Relaxed structures from a DFT study of the reaction As-As + H2O → As-OH + H-As of one molecule with one As-As bond in amorphous As2Se3

They can include metastable forms, forms that only their symmetry keeps from distorting, and reference structures, such as a clean host or a free molecule. Many lattices were held, and may come from another functional. Learned potentials proposed many of the starting structures, and made any amorphous part.

A cell of the film (42 As and 63 Se atoms), relaxed in r2SCAN+rVV10:
105
Lattice="14.1079 -0.1771 -0.0477 -0.1862 14.6482 0.2747 -0.0532 0.2652 14.6009" pbc="T T T"
As 3.058 11.672 0.424
Se 4.686 9.91 0.72
As 9.672 6.183 0.803
Se 0.138 6.169 0.914
As 10.639 12.56 0.9
Se 2.374 6.937 1.059
Se 8.517 0.668 1.333
Se 2.557 0.468 1.43
As 4.637 1.748 1.444
As 12.368 0.741 1.498
Se 12.388 11.156 1.746
Se 10.416 8.176 1.907
Se 6.373 6.389 1.977
As 0.145 12.915 2.049
Se 3.907 3.981 2.076
Se 8.71 11.552 2.132
Se 5.468 13.314 2.156
Se 1.669 11.038 2.312
Se 13.546 2.451 2.733
As 10.348 1.528 2.757
As 7 8.417 3.122
As 7.681 13.675 3.178
As 12.05 7.413 3.561
As 7.638 5.138 3.696
Se 11.116 5.201 3.708
Se 4.824 9.429 3.803
As 1.048 1.24 3.953
As 4.125 13.434 4.164
Se 4.244 1.218 4.407
Se -0.099 13.656 4.351
Se 3.176 6.747 4.579
Se 10.233 14.416 4.613
As 1.882 4.724 5.009
As 6.569 1.699 5.087
Se 7.519 7.117 5.083
Se 6.1 4.082 5.238
Se 13.916 10.27 5.184
Se 10.943 8.65 5.33
As 12.226 4.442 5.741
Se 5.825 12.85 5.764
Se 0.043 6.077 5.904
As 2.105 10.61 6
Se 9.475 2.652 6.068
Se 5.205 9.318 6.1
Se 0.156 1.818 6.16
As 12.986 8.625 6.647
As 10.921 0.886 6.799
As 3.814 7.425 6.815
Se 3.053 4.095 6.989
Se 11.003 5.732 7.39
As 10.982 11.562 7.44
As 4.583 14.128 7.434
Se 6.355 1.309 7.476
As 2.17 1.868 7.457
Se 8.64 10.84 7.543
Se 1.701 12.454 7.551
Se 2.029 8.883 7.665
As 9.706 3.864 8.204
Se 9.106 14.225 8.306
Se 12.128 9.812 8.588
Se 6.545 8.334 8.659
As 8.947 8.763 8.701
As 13.746 4.039 8.905
Se 11.335 2.333 9.038
Se 5.118 12.673 9.289
Se 1.087 6.199 9.445
Se 12.74 14.035 9.443
As 10.639 12.803 9.529
Se 1.156 2.374 9.558
As 2.856 11.784 9.553
Se 6.154 4.384 10.298
Se 3.891 7.31 10.424
Se 9.35 6.046 10.622
Se 1.973 13.776 10.656
Se 6.549 0.791 10.815
Se 8.973 9.747 10.925
As 6.146 8.051 10.992
As 13.899 12.637 11.023
As 8.604 2.067 11.105
Se 12.793 4.317 11.103
As 4.098 5.097 11.395
As 7.625 13.466 11.625
As 0.621 5.89 11.756
Se 5.471 10.216 11.822
Se 13.78 7.903 11.943
Se 9.713 0.134 12.028
As 7.541 5.317 12.063
As 10.086 7.892 12.073
As 13.173 1.272 12.279
Se 1.154 2.474 12.998
Se 8.379 3.336 13.163
As 3.78 9.125 13.245
Se 1.915 10.675 13.243
Se 13.377 13.6 13.222
Se 5.018 5.785 13.539
Se 9.944 11.54 13.54
As 2.571 0.64 13.558
Se 4.532 2.032 13.568
Se 8.398 7.824 13.804
Se 6.539 13.225 13.795
Se 11.53 5.859 14.019
Se 11.747 2.108 14.071
As 12.908 7.855 14.18
As 7.649 11.202 14.43
As 2.945 5.093 14.637

A cell of the film (42 As and 63 Se atoms), relaxed in r2SCAN+rVV10:
105
Lattice="14.5359 -0.3876 0.4641 -0.3827 14.5631 0.4318 0.491 0.4593 14.5734" pbc="T T T"
Se 4.55 5.968 0.412
As 11.502 2.163 0.481
As 1.575 10.442 0.487
Se 1.304 1.664 0.642
As 2.33 14.26 0.809
As 7.253 1.148 1.215
Se 1.513 8.113 1.177
As 6.462 12.072 1.528
Se 8.728 12.931 1.491
Se 11.365 6.775 1.628
Se 5.879 2.945 2.065
As 5.859 8.607 2.076
As 12.917 5.045 2.349
As 12.72 8.688 2.329
Se 3.03 11.123 2.334
As 9.194 3.78 2.493
Se 1.859 4.882 2.516
Se 7.637 7.034 2.567
Se 10.833 10.217 2.553
Se 5.456 13.99 2.635
As 2.119 2.424 2.762
As 4.188 5.511 2.754
As 12.585 11.94 2.786
Se 8.754 1.468 3.087
Se 11.448 3.406 3.352
Se 6.578 10.52 3.404
Se 4.123 7.803 3.576
Se 11.569 13.867 3.745
Se 0.093 2.193 4.032
As 1.274 10.892 3.978
Se 0.751 13.212 4.498
Se 13.359 8.259 4.614
As 6.976 6.482 4.838
As 0.974 3.993 5.436
Se 8.743 4.954 5.437
As 11.356 7.13 5.364
Se 8.076 8.473 5.673
Se 9.289 11.429 5.675
Se 2.68 10.254 5.848
As 4.854 12.491 5.788
Se 6.773 13.986 5.881
Se 3.098 2.878 5.983
Se 12.429 5.057 6.058
As 12.117 13.901 6.111
Se 10.253 0.166 6.186
Se 1.107 6.973 6.471
As 11.532 11.511 6.534
As 1.206 13.562 6.814
Se 4.533 6.062 7.013
Se 10.449 2.306 7.096
Se 3.527 14.041 7.11
Se 5.898 11.013 7.433
As 7.876 12.443 7.365
Se 11.18 8.084 7.574
Se 8.327 5.448 7.696
As 1.628 11.311 7.717
As 8.778 7.858 7.874
Se 14.091 9.727 7.871
Se 14.402 3.215 8
As 13.687 5.529 8.044
Se 5.508 2.403 8.069
As 2.54 6.536 8.318
As 3.19 3.129 8.386
As 5.681 7.39 8.678
Se 3.588 8.689 8.902
Se 11.239 12.045 8.852
Se 1.765 1.23 9.131
As 10.403 1.973 9.505
Se 7.052 14.334 9.625
Se 11.346 4.187 9.789
As 12.76 10.333 9.764
As 7.862 10.865 10.144
As 6.405 1.717 10.189
Se 5.456 5.524 10.182
Se 8.408 3.102 10.301
Se 0.379 4.655 10.789
As 1.726 9.438 11.005
Se 14.263 11.853 10.962
As 1.026 2.349 11.188
Se 9.822 10.108 11.348
Se 8.812 6.593 11.53
Se 6.407 9.43 11.5
As 7.129 12.902 11.537
As 3.914 0.666 11.641
Se 3.212 11.328 11.568
Se 3.269 3.026 11.744
As 12.569 4.277 11.914
Se 12.458 13.056 11.874
Se 2.764 7.609 12.109
As 6.533 6.173 12.222
Se 9.182 13.813 12.38
Se 12.21 2.047 12.678
As 8.39 8.675 12.695
Se 6.724 3.895 12.949
Se 14.544 9.169 13.27
Se 1.648 14.245 13.32
Se 4.035 10.742 13.65
Se 5.237 0.694 13.688
As 0.993 7.605 13.79
As 12.018 11.781 13.901
As 9.493 12.1 14.03
As 5.016 3.993 14.668
Se 10.103 4.093 14.699
Se 13.808 4.212 14.912
Se 12.892 13.559 15.243

A cell of the film (42 As and 63 Se atoms), relaxed in r2SCAN+rVV10:
105
Lattice="14.635 -0.0197 0.0833 -0.0248 14.6683 -0.4297 0.09 -0.4382 14.8518" pbc="T T T"
Se 5.58 11.828 -0.221
As 1.964 4.788 -0.121
As 10.555 9.538 0.063
Se 4.017 5.919 0.515
Se 11.917 11.446 0.548
Se 2.49 13.673 0.475
As 3.339 11.417 0.568
Se 13.74 9.971 0.802
Se 7.522 0.451 1.06
As 6.981 10.504 1.27
As 9.158 13.428 1.26
As 10.372 1.863 1.756
Se 12.715 6.5 1.77
As 10.32 6.597 1.97
Se 12.448 3.07 2.1
Se 6.101 3.427 2.243
Se 0.987 7.893 2.264
Se 0.398 1.11 2.421
Se 10.132 8.988 2.386
As 13.343 8.623 2.783
As 1.99 14.156 2.773
Se 7.996 12.041 2.852
Se 0.591 12.174 2.917
As 7.114 1.454 3.243
Se 10.502 -0.002 3.319
Se 6.875 7.207 3.263
Se 5.268 -0.067 3.549
Se 2.851 3.174 3.495
As 2.182 9.27 3.879
As 4.904 4.238 4.189
Se 10.247 5.763 4.228
Se 14.36 4.778 4.392
As 12.612 3.123 4.49
As 13.86 0.959 4.598
As 7.839 5.543 4.712
Se 12.423 11.986 4.796
As 7.618 8.838 4.916
Se 3.089 7.303 4.952
As 0.139 12.091 5.269
As 4.131 0.867 5.453
As 1.584 3.831 5.487
Se 0.615 9.719 5.651
Se 5.677 10.013 5.661
Se 5.719 2.684 5.88
Se 11.075 8.755 6.069
Se 0.698 1.725 6.249
Se 9.321 11.879 6.234
Se 4.939 13.691 6.4
Se 8.4 0.606 6.55
As 9.663 2.708 6.56
Se 7.808 7.091 6.596
As 3.981 8.637 6.756
As 11.487 11.01 6.793
As 11.947 0.09 7.032
As 12.422 5.549 7.469
As 9.73 13.899 7.546
As 12.669 7.974 7.703
Se 5.179 6.902 7.952
Se 8.399 4.114 8.088
Se 0.089 5.319 8.143
Se 11.328 2.153 8.186
Se 3.47 13.522 8.23
Se 13.408 13.92 8.301
As 3.601 4.231 8.392
As 6.788 2.419 8.759
Se 5.602 10.903 8.882
As 7.58 9.532 9.144
Se 3.133 6.446 9.231
Se 11.398 6.72 9.303
As 7.228 13.866 9.365
Se 2.127 2.653 9.564
As 14.495 3.405 9.692
Se 5.447 4.062 9.946
As 9.244 11.286 9.852
As 4.941 0.207 10.055
Se 1.868 9.623 10.137
As 11.843 13.819 10.162
Se 8.007 1.376 10.555
As 12.567 10.324 10.565
Se 7.694 6.454 10.998
As 0.442 7.791 10.966
Se 4.959 11.287 11.119
Se 6.807 8.637 11.222
Se 8.062 12.773 11.344
Se 10.34 9.796 11.361
Se 13.13 12.419 11.614
Se 12.559 1.181 11.669
As 3.535 9.413 11.835
Se 14.395 4.312 11.97
Se 10.161 4.563 11.951
Se 4.255 -0.184 12.305
As 2.034 4.981 12.273
Se 13.469 9.013 12.346
As 3.964 2.195 12.597
As 9.077 6.497 12.939
As 10.56 1.368 13.019
Se 1.558 7.243 13.025
Se 2.283 10.888 13.297
As 5.585 5.086 13.444
Se 6.106 2.75 13.575
Se 11.114 3.556 13.868
Se 8.555 10.129 14.239
Se 2.57 2.023 14.554
Se 7.534 5.762 14.672
Se 11.498 0.136 14.85

A cell of the film with the gas or its products, at a minimum along the reaction's path (42 As, 2 H, 1 O and 63 Se atoms), relaxed in r2SCAN+rVV10:
108
Lattice="14.4986 0.0658 0.3982 0.066 14.5726 -0.5141 0.3982 -0.5143 14.3585" pbc="T T T"
As 9.629 11.424 -0.053
Se 4.397 5.51 0.198
As 11.826 3.519 0.438
As 0.948 13.906 0.488
Se 7.724 3.214 0.558
Se 8.613 13.592 0.556
Se 12.405 7.089 0.913
Se 3.217 14.132 1.253
As 14.495 5.979 1.396
As 8.773 8.524 1.383
Se 0.294 11.7 1.378
Se 2.628 3.325 1.537
Se 11.012 1.564 1.585
Se 3.943 10.305 1.751
Se 13.748 3.689 1.859
As 4.879 4.11 2.062
Se 9.95 10.422 2.163
As 7.034 12.887 2.222
As 8.95 2.359 2.52
As 3.355 8.09 2.604
Se 6.713 8.341 2.815
Se 1.01 8.63 2.76
As 9.721 4.742 2.872
Se 5.924 0.447 3.176
Se 11.454 13.162 3.16
As 5.456 10.389 3.62
Se 14.599 6.598 3.728
Se 7.522 5.093 3.8
As 13.761 12.618 3.792
As 2.167 -0.035 3.906
As 2.12 3.717 3.897
Se 10.109 7.702 3.986
Se 4.022 5.178 4.147
Se 8.179 13.068 4.351
Se 3.564 12.981 4.628
As 7.964 7.34 4.736
Se 11.08 4.495 4.838
Se 4.151 8.782 4.845
Se 13.064 10.559 4.826
Se 3.31 1.829 4.909
As 10.861 11.626 4.956
Se 13.534 1.67 5.137
As 11.108 2.123 5.226
As 1.605 11.794 5.391
As 6.482 0.143 5.595
Se 7.681 2.226 5.78
Se 7.589 10.337 6.441
Se 11.108 13.352 6.656
Se 2.081 6.855 6.76
As 1.774 4.496 6.898
Se 0.632 13.496 6.866
As 5.906 11.9 7.056
Se 2.684 10.751 7.282
As 13.633 2.136 7.491
Se 13.893 4.554 7.537
Se 10.805 7.002 7.473
Se 11.24 2.351 7.67
Se 7.951 4.912 7.821
Se 13.857 8.956 7.838
Se 7.434 13.634 7.903
Se 3.685 -0.068 8.249
As 8.001 2.512 8.168
As 12.25 12.071 8.336
As 7.544 8.834 8.383
Se 5.137 8.6 8.545
As 2.207 12.803 8.577
As 0.649 7.281 8.661
Se 10.57 10.321 8.721
Se 5.778 2.462 9.08
As 9.964 5.409 9.059
Se 2.616 4.201 9.187
As 11.911 8.36 9.158
As 5.206 10.87 9.288
As 5.602 0.138 9.729
Se 11.742 13.847 9.896
Se 2.081 8.661 10.025
Se 7.424 10.511 10.111
As 0.755 3.205 10.272
Se 14.115 11.105 10.615
Se 9.059 7.024 10.687
Se 1.643 1.002 10.876
Se 4.811 5.841 10.93
H 10.149 11.343 11.076
As 13.616 13.37 11.391
Se 8.771 3.757 11.624
As 2.711 6.863 11.552
H 9.573 12.671 11.637
As 4.067 13.575 11.654
Se 12.118 5.296 11.769
O 9.641 11.717 11.819
Se 8.239 0.313 12.061
As 5.94 7.569 12.202
Se 1.354 3.978 12.486
As 9.849 5.714 12.555
Se 1.992 12.661 12.639
Se 11.906 8.914 12.719
Se 5.921 12.425 12.705
Se 13.069 1.639 12.944
As 13.862 10.399 12.929
Se 4.611 1.15 13.039
As 13.352 6.987 12.965
Se 3.806 8.424 13.037
As 0.926 1.661 13.117
As 9.564 2.048 13.109
Se 12.81 12.488 13.524
As 6.66 0.04 13.922
Se 8.179 9.388 13.937
Se 6.798 6.183 14.008

A cell of the film with the gas or its products, at a minimum along the reaction's path (42 As, 2 H, 1 O and 63 Se atoms), relaxed in r2SCAN+rVV10:
108
Lattice="14.4986 0.0658 0.3982 0.066 14.5726 -0.5141 0.3982 -0.5143 14.3585" pbc="T T T"
As 11.916 3.526 0.43
Se 4.425 5.324 0.38
Se 8.626 13.617 0.507
As 1.012 13.866 0.486
Se 7.807 3.322 0.605
Se 12.528 7.101 0.931
As 0.103 5.898 1.026
Se 0.41 11.624 1.321
Se 3.27 14.093 1.277
As 8.964 8.58 1.358
Se 11.055 1.598 1.594
Se 2.672 3.224 1.681
Se 4.033 10.266 1.82
Se 13.836 3.677 1.871
Se 10.205 10.536 1.853
As 4.941 3.95 2.23
As 7.157 12.942 2.283
As 9.023 2.432 2.553
As 3.562 8.019 2.683
Se 6.953 8.503 2.849
As 9.85 4.784 2.889
Se 1.219 8.567 2.877
Se 5.953 0.476 3.135
Se 11.66 13.227 3.113
Se 0.208 6.499 3.367
As 5.555 10.464 3.675
As 13.924 12.562 3.746
Se 7.683 5.272 3.818
Se 10.329 7.907 3.849
As 2.184 -0.062 3.915
As 2.167 3.706 4.03
Se 4.103 5.134 4.252
Se 8.427 13.381 4.296
Se 3.576 12.961 4.642
As 8.219 7.514 4.725
Se 11.241 4.537 4.836
Se 13.143 10.517 4.754
Se 4.397 8.745 4.896
As 10.997 11.676 4.888
Se 3.308 1.772 5.014
Se 13.632 1.692 5.18
As 11.226 2.177 5.292
As 6.576 0.312 5.534
As 1.695 11.75 5.55
Se 7.589 2.476 5.69
Se 7.778 10.513 6.305
Se 11.317 13.403 6.583
As 6.209 12.239 6.811
Se 2.363 6.855 6.896
As 1.971 4.501 6.988
Se 0.846 13.474 7.055
Se 3.058 10.788 7.292
Se 10.99 6.931 7.417
As 13.794 2.208 7.525
Se 14.081 4.621 7.548
Se 11.402 2.415 7.736
Se 8.035 5.029 7.815
Se 14.089 8.901 7.786
Se 7.753 13.884 7.816
As 8.107 2.622 8.054
Se 10.745 10.237 8.153
H 5.896 11.594 8.154
Se 3.959 -0.083 8.305
As 7.78 9.063 8.284
As 12.309 12.087 8.33
Se 5.44 8.504 8.5
As 0.855 7.298 8.722
As 2.513 12.746 8.666
As 12.054 8.406 9.021
As 10.055 5.442 9.06
Se 5.999 2.541 9.203
Se 2.742 4.113 9.278
H 5.159 11.938 9.731
As 5.896 0.192 9.757
Se 7.645 10.595 10.139
O 4.484 11.322 10.071
Se 11.457 13.524 10.07
Se 2.236 8.658 10.186
As 0.819 3.171 10.302
As 5.388 9.784 10.533
Se 9.183 7.11 10.634
Se 14.216 11.081 10.591
Se 1.672 0.954 10.885
Se 4.769 5.793 11.168
As 13.515 13.299 11.356
Se 8.768 3.838 11.638
As 2.619 6.748 11.677
As 4.184 13.715 11.722
Se 12.154 5.259 11.801
Se 8.378 0.329 12.187
Se 1.367 3.909 12.542
As 9.89 5.797 12.523
As 5.781 7.471 12.589
Se 12.036 8.875 12.643
Se 2.069 12.76 12.597
As 14.003 10.329 12.89
Se 5.97 12.543 12.865
Se 13.111 1.568 12.98
As 13.439 6.941 12.962
Se 4.714 1.285 13.117
As 0.975 1.574 13.134
As 9.627 2.164 13.131
Se 3.575 8.083 13.465
Se 12.947 12.4 13.551
Se 8.128 9.368 13.931
As 6.753 0.16 14.015
As 9.923 10.952 14.05
Se 6.801 6.064 14.24

A cell of the film after the reaction (42 As, 2 H, 1 O and 63 Se atoms), relaxed in r2SCAN+rVV10:
108
Lattice="14.4986 0.0658 0.3982 0.066 14.5726 -0.5141 0.3982 -0.5143 14.3585" pbc="T T T"
As 11.893 3.509 0.425
Se 4.403 5.34 0.371
Se 8.618 13.595 0.505
As 1.026 13.831 0.458
Se 7.767 3.325 0.589
Se 12.521 7.083 0.924
As 0.089 5.87 1.021
As 8.952 8.577 1.342
Se 0.418 11.589 1.289
Se 3.278 14.064 1.266
Se 11.008 1.593 1.591
Se 2.661 3.223 1.66
Se 10.22 10.524 1.803
Se 13.815 3.651 1.867
Se 4.017 10.253 1.852
As 4.924 3.962 2.217
As 7.161 12.91 2.291
As 8.978 2.439 2.543
As 3.578 7.991 2.704
As 9.817 4.787 2.873
Se 1.232 8.53 2.878
Se 6.963 8.523 2.859
Se 11.672 13.211 3.087
Se 5.95 0.434 3.15
Se 0.198 6.471 3.362
As 5.536 10.46 3.702
As 13.933 12.536 3.71
Se 7.668 5.286 3.834
Se 10.344 7.897 3.821
As 2.174 -0.065 3.891
As 2.145 3.687 4.012
Se 4.071 5.129 4.247
Se 8.432 13.339 4.308
Se 3.54 12.951 4.637
As 8.245 7.525 4.723
Se 13.145 10.5 4.728
Se 11.233 4.527 4.799
Se 4.408 8.722 4.92
As 11 11.66 4.858
Se 3.311 1.763 4.982
Se 13.61 1.681 5.172
As 11.202 2.168 5.259
As 6.595 0.271 5.561
As 1.669 11.744 5.566
Se 7.581 2.455 5.675
H 5.803 12.606 5.939
Se 7.708 10.501 6.381
Se 11.306 13.383 6.561
Se 2.383 6.809 6.91
As 1.938 4.465 6.984
Se 0.808 13.485 7.049
Se 3.04 10.806 7.316
As 6.222 12.082 7.309
Se 10.995 6.903 7.399
As 13.749 2.207 7.516
Se 14.046 4.619 7.533
Se 11.355 2.403 7.707
Se 14.103 8.867 7.748
Se 8.035 5.05 7.782
Se 7.715 13.948 7.794
As 8.08 2.651 8.038
Se 10.755 10.201 8.08
Se 3.897 -0.033 8.314
As 12.293 12.064 8.308
As 7.794 9.052 8.381
As 0.851 7.271 8.714
As 2.465 12.781 8.675
Se 5.462 8.541 8.758
As 12.067 8.393 8.985
As 10.047 5.436 9.052
Se 5.958 2.588 9.166
H 5.02 11.716 9.174
Se 2.68 4.088 9.282
As 5.841 0.254 9.754
O 4.563 11.438 10.003
Se 11.399 13.452 10.069
Se 2.219 8.633 10.177
Se 7.77 10.682 10.157
As 0.765 3.128 10.298
Se 9.191 7.113 10.626
Se 14.213 11.062 10.569
As 5.491 10.021 10.672
Se 1.652 0.931 10.9
Se 4.701 5.721 11.194
As 13.477 13.267 11.336
Se 8.739 3.842 11.628
As 2.573 6.74 11.691
As 4.205 13.719 11.698
Se 12.131 5.225 11.8
Se 8.367 0.329 12.184
Se 1.308 3.886 12.533
As 9.874 5.79 12.518
As 5.743 7.445 12.527
Se 12.042 8.848 12.613
Se 2.08 12.75 12.563
As 13.43 6.907 12.95
As 14.009 10.3 12.865
Se 5.964 12.538 12.873
Se 13.076 1.524 12.99
Se 4.717 1.287 13.129
As 0.94 1.55 13.142
As 9.603 2.174 13.123
Se 3.564 8.106 13.433
Se 12.947 12.364 13.536
Se 8.098 9.356 13.928
As 6.751 0.162 14.02
As 9.899 10.94 14.013
Se 6.771 6.095 14.217

A cell of the film after the gas was taken out (42 As and 63 Se atoms), relaxed in r2SCAN+rVV10:
105
Lattice="14.4986 0.0658 0.3982 0.066 14.5726 -0.5141 0.3982 -0.5143 14.3585" pbc="T T T"
Se 4.445 5.531 0.176
As 11.842 3.48 0.42
Se 8.554 13.61 0.534
As 0.977 13.876 0.497
Se 7.748 3.256 0.553
Se 12.449 7.049 0.883
As 8.819 8.57 1.329
Se 0.343 11.654 1.33
Se 3.25 14.087 1.262
As 14.534 5.93 1.36
Se 2.682 3.308 1.532
Se 10.995 1.564 1.614
Se 13.79 3.639 1.818
Se 3.957 10.307 1.816
Se 10.112 10.503 1.808
As 4.921 4.124 2.039
As 7.044 12.871 2.248
As 8.939 2.396 2.528
As 3.471 8.048 2.631
Se 1.118 8.561 2.738
As 9.752 4.757 2.856
Se 6.845 8.467 2.856
Se 11.567 13.185 3.129
Se 5.931 0.423 3.194
Se 0.151 6.486 3.293
As 5.448 10.458 3.683
Se 10.228 7.847 3.795
As 13.848 12.58 3.76
As 2.197 -0.07 3.916
As 2.163 3.7 3.89
Se 7.611 5.187 3.865
Se 4.06 5.17 4.133
Se 8.248 13.078 4.34
As 8.136 7.457 4.713
Se 3.603 12.975 4.671
Se 11.209 4.495 4.753
Se 13.121 10.524 4.777
Se 3.335 1.801 4.918
Se 4.249 8.751 4.876
As 10.93 11.609 4.884
Se 13.598 1.651 5.096
As 11.187 2.135 5.211
As 1.692 11.737 5.488
As 6.519 0.118 5.609
Se 7.647 2.235 5.751
Se 7.613 10.386 6.478
Se 11.158 13.332 6.597
As 1.971 4.447 6.933
Se 2.392 6.793 6.909
Se 0.729 13.433 6.975
As 5.99 11.967 7.188
Se 2.891 10.733 7.325
As 13.771 2.19 7.433
Se 14.076 4.601 7.425
Se 10.945 6.818 7.377
Se 11.381 2.373 7.656
Se 14.062 8.801 7.736
Se 8.071 4.862 7.779
Se 7.564 13.728 7.904
Se 10.719 10.094 8.045
As 8.082 2.467 8.123
Se 3.796 -0.066 8.304
As 12.181 12.02 8.325
As 7.787 8.957 8.471
As 2.359 12.77 8.639
As 0.836 7.228 8.702
Se 5.384 8.697 8.843
As 10.072 5.316 9.036
As 12.037 8.302 8.96
Se 5.918 2.484 9.166
Se 2.652 4.081 9.256
As 5.505 10.984 9.519
As 5.726 0.157 9.779
Se 2.186 8.68 10.08
Se 7.8 10.683 10.149
Se 11.248 13.353 10.107
As 0.729 3.103 10.231
Se 9.159 6.969 10.621
Se 14.114 11.031 10.575
Se 1.57 0.892 10.867
Se 4.831 5.802 10.945
As 13.353 13.233 11.333
Se 8.776 3.702 11.593
As 2.805 6.917 11.653
As 4.064 13.593 11.655
Se 12.155 5.187 11.758
As 6.086 7.516 12.125
Se 8.258 0.227 12.162
Se 1.296 3.899 12.441
As 9.883 5.65 12.51
Se 11.937 8.815 12.602
Se 1.953 12.726 12.599
Se 5.886 12.466 12.785
As 13.382 6.907 12.922
As 13.894 10.272 12.871
Se 4.588 1.189 12.995
Se 13.037 1.523 12.973
Se 4.025 8.505 12.998
As 0.898 1.581 13.109
As 9.568 2.019 13.113
Se 12.851 12.344 13.545
As 6.612 0.098 13.967
Se 6.869 6.168 14.009
Se 7.922 9.433 14.019
As 9.789 10.947 14.031

A cell of the film with the gas or its products, at a minimum along the reaction's path (42 As, 2 H, 1 O and 63 Se atoms), relaxed in r2SCAN+rVV10:
108
Lattice="14.4986 0.0658 0.3982 0.066 14.5726 -0.5141 0.3982 -0.5143 14.3585" pbc="T T T"
Se 4.468 5.561 0.155
As 0.806 13.7 0.338
As 11.858 3.484 0.415
Se 8.67 13.574 0.506
Se 7.974 3.46 0.616
Se 12.642 7.084 0.669
As 0.141 5.797 0.907
Se 0.189 11.443 1.141
Se 10.535 10.4 1.232
Se 3.018 13.963 1.219
As 8.82 8.734 1.356
Se 10.966 1.52 1.481
Se 2.835 3.264 1.451
Se 4.072 10.129 1.762
Se 13.785 3.627 1.859
H 9.658 5.092 1.88
As 5.068 4.295 2.096
As 7.08 12.836 2.153
As 8.839 2.058 2.422
O 10.354 4.981 2.568
As 3.685 7.851 2.62
Se 1.335 8.462 2.754
Se 7.259 5.938 2.862
H 10.478 5.929 2.946
Se 5.724 0.294 3.023
Se 0.165 6.479 3.232
Se 11.736 13.449 3.187
Se 7.707 9.655 3.376
As 13.911 12.407 3.638
As 2.116 3.652 3.697
As 5.313 10.514 3.741
As 1.941 -0.048 3.825
Se 10.289 7.831 3.761
As 9.291 3.939 4.092
Se 3.983 5.149 4.129
Se 8.184 13.27 4.286
As 8.045 7.481 4.523
Se 12.902 10.452 4.626
As 10.788 11.668 4.565
Se 3.214 12.948 4.662
Se 3.228 1.738 4.801
Se 11.523 3.26 4.811
Se 4.491 8.56 4.828
As 6.315 0.192 5.393
Se 7.252 2.469 5.512
As 1.39 11.788 5.705
Se 13.515 0.782 6.018
As 11.167 1.323 6.168
Se 7.574 10.45 6.505
Se 10.643 12.942 6.671
Se 2.537 6.55 6.904
As 2.213 4.179 7.064
Se 11.059 6.439 7.193
Se 2.942 10.752 7.245
As 6.005 12.072 7.205
Se 14.303 4.313 7.268
Se 0.691 13.418 7.417
Se 14.149 8.55 7.504
Se 7.993 4.955 7.592
As 7.979 2.563 7.842
Se 10.748 9.706 7.809
Se 7.577 13.867 7.861
As 13.916 2.057 8.066
As 12.07 11.698 8.139
Se 3.788 -0.052 8.293
Se 11.564 2.183 8.48
As 7.735 8.979 8.451
As 0.86 7.013 8.57
As 12.145 7.975 8.718
As 2.564 12.687 8.758
Se 5.333 8.845 8.908
As 9.971 5.233 8.957
Se 5.927 2.593 9.06
Se 2.629 4.064 9.465
As 5.617 11.12 9.583
As 5.736 0.267 9.721
Se 2.09 8.55 9.985
Se 7.92 10.714 10.114
Se 11.086 12.738 10.078
As 0.716 3.005 10.381
Se 14.356 11.027 10.356
Se 9.184 7.037 10.451
Se 1.574 0.799 10.992
Se 4.836 5.879 10.971
As 13.273 13.085 11.083
Se 8.588 3.88 11.688
Se 12.041 5.033 11.664
As 2.761 6.905 11.665
As 4.19 13.583 11.715
Se 8.326 0.362 12.138
As 6.004 7.669 12.136
Se 12.196 8.668 12.181
As 9.857 5.801 12.422
Se 2.046 12.628 12.5
Se 1.366 3.822 12.571
As 14.105 10.125 12.592
As 13.501 6.694 12.655
Se 3.892 8.623 12.925
Se 4.637 1.208 13.03
Se 13.111 1.482 13.043
As 9.622 2.183 13.047
Se 6.02 12.566 12.954
As 0.941 1.513 13.249
Se 12.981 12.157 13.318
As 9.762 10.963 13.751
As 6.718 0.234 13.969
Se 6.76 6.471 14.117
Se 7.86 9.552 14.067
